Computed properties of ScNbInC (P-3m1)

This crystal was modelled from HfNbInC (P-3m1; itself a constructed crystal) by replacing Hf by Sc.

Structure relaxed by r2SCAN in our DFT code. Relaxed separately: PBEsol (our DFT code) and the machine-learned potential MACE-MPA-0.

Computing times, on virtual CPUs of a shared AMD EPYC server
Method | k-points | One run
r2SCAN (our DFT code) | 14×14×3 | 73 s on 1 CPU
PBEsol (our DFT code) | 14×14×3 | 41 s on 1 CPU
OFR2 (VASP) | 14×14×3 | not given
r2SCAN+SOC (our DFT code) | 14×14×3 | 88 s on 2 CPUs
MACE-MPA-0 | n/a | under 1 s on 1 CPU
PBEsol+DMFT (w2dynamics) | 12×12×2 | not given
One run is the wall time to compute the 8-atom cell from scratch, at fixed geometry with those k-points, plus any analysis of its bands, orbitals and charges, which differs between methods. DMFT's k-points and times are for primitive cells, which can have fewer atoms, and one run covers its bands and all the iterations of its loop.

The formation energy's elemental references include diamond-cubic C. The density of states is a broadened average over interpolated bands, and can be 20% or more from the value at the Fermi level itself.

Formation energy (eV/atom): r2SCAN gives −0.633, PBEsol gives −0.554, MACE-MPA-0 gives −0.526
Volume per atom (Å³): r2SCAN gives 17.04, PBEsol gives 16.63, MACE-MPA-0 gives 17.34
Bulk modulus (GPa): r2SCAN gives 122, PBEsol gives 123, MACE-MPA-0 gives 112
Density of states at E_F (states/eV per atom): r2SCAN gives 0.39, PBEsol gives 0.43
Shear modulus (GPa): r2SCAN gives 80, PBEsol gives 80, MACE-MPA-0 gives 63
Debye temperature from elasticity (K): r2SCAN gives 450, PBEsol gives 449, MACE-MPA-0 gives 404

It has no band gap in r2SCAN, and the states at the Fermi level are mainly Nb d and Sc d. Dynamical mean-field theory (PBEsol+DMFT in w2dynamics; U = 3 eV and J = 0.48 eV on Nb d) describes the paramagnet at 600 K. Such results depend on U and J. The paramagnet is a Fermi liquid. It has a mass enhancement of 1.0 and no large unscreened d moment.

At 0 K, PBEsol finds no imaginary vibration at the zone centre.

The crystal is trigonal (P-3m1). Its primitive cell in JSON:
{"lattice_angstrom": [[3.2631, 0.0, 0.0], [-1.6316, 2.826, 0.0], [0.0, 0.0, 14.78]], "species": ["C", "C", "Nb", "Nb", "In", "In", "Sc", "Sc"], "fractional": [[0.0, 0.0, 0.0], [0.0, 0.0, 0.5], [0.3333, 0.6667, 0.4218], [0.6667, 0.3333, 0.5782], [0.3333, 0.6667, 0.7424], [0.6667, 0.3333, 0.2576], [0.3333, 0.6667, 0.0837], [0.6667, 0.3333, 0.9163]]}